Crystal record: KAlSe2O8 (C2/m)

This crystal was derived from AgAlSe2O8 (C2/m; itself a constructed crystal) by replacing Ag by K.

r2SCAN: meta-GGA DFT (our DFT code), gave the structure
HSE06: hybrid DFT (VASP), at the r2SCAN geometry
PBEsol: plane-wave DFT (our DFT code), relaxed for itself

Computing times, on virtual CPUs of a shared AMD EPYC server
Method | k-points | One run
r2SCAN (our DFT code) | 6×6×4 | 69 s on 1 CPU
PBEsol (our DFT code) | 6×6×4 | 36 s on 1 CPU
r2SCAN+D3(BJ) (our DFT code) | 6×6×4 | 51 s on 2 CPUs
rMS-RPBEl (VASP) | 6×6×4 | not given
DD-r2SCANH (VASP) | 3×3×2 | not given
HSE06 (VASP) | 3×3×2 | not given
HSE06+BSE (VASP) | 5×5×3 | not given
One run is the wall time to compute the 12-atom cell from scratch, at fixed geometry with those k-points, plus any analysis of its bands, orbitals and charges, which differs between methods. One run of DD-r2SCANH (VASP) leaves out the run for its permittivity. The time of a method with +BSE in its name includes its semilocal bands and screening, but not the run whose gap it borrows.

{"space_group": "C2/m (No. 12)", "abc_angstrom": [8.191, 5.285, 7.908], "angles": [90, 95.34, 90], "sites": [["O", "4i", 0.2277, 0, 0.537], ["O", "4i", 0.6868, 0, 0.1158], ["O", "8j", 0.0103, 0.2484, 0.3256], ["Al", "2c", 0, 0, 0.5], ["Se", "4i", 0.6278, 0, 0.3046], ["K", "2a", 0, 0, 0]]}

Al has 6 O at 1.86 to 1.91 Å; Se has 4 O at 1.61 to 1.66 Å.

At 0 K, r2SCAN finds no imaginary vibration at the zone centre.

Property | Method and value
Band gap (eV) | r2SCAN gives 4.27, HSE06 gives 5.56, PBEsol gives 3.37
Formation energy (eV/atom) | r2SCAN gives −1.499, PBEsol gives −1.429
Volume per atom (Å³) | r2SCAN gives 14.20, PBEsol gives 14.36
Mean static permittivity | r2SCAN gives 6.3, PBEsol gives 7.1
Bulk modulus (GPa) | PBEsol gives 36
Harmonic-mean electron mass (m_e) | r2SCAN gives 0.602, PBEsol gives 0.610

In r2SCAN the gap is indirect; the valence edge is mainly O p; the conduction edge is mainly O p, K s, Se s and O s. The hybrid DD-r2SCANH in the program VASP disagrees on the band gap, giving 8.13 eV. rMS-RPBEl in the program VASP disagrees on the volume per atom, giving 15.82 Å³. Excitons were added by the Bethe-Salpeter equation (HSE06+BSE, in VASP), on r2SCAN bands moved rigidly to the gap of HSE06. In tests, such excitons' binding energies lay 10 to 90% above those of published calculations. The ions are held still. In a polar crystal their screening weakens the real binding, at times severalfold if it is well under 1 eV. The equation's k-mesh and limited bands can put its refractive index 5% off, or 10% near the absorption edge. HSE06's gap is often 1 to 3 eV too narrow in a wide-gap crystal, and about 1 eV in a thin film, which puts the excitons too low by as much, and an index up to 15% too high. In HSE06+BSE, the lowest direct exciton's binding energy is 2.26 eV, the lowest bright exciton's energy is 3.74 eV and the mean refractive index at 589 nm is 1.69. The binding energy counts from the smallest direct gap, and that exciton is dark or weak.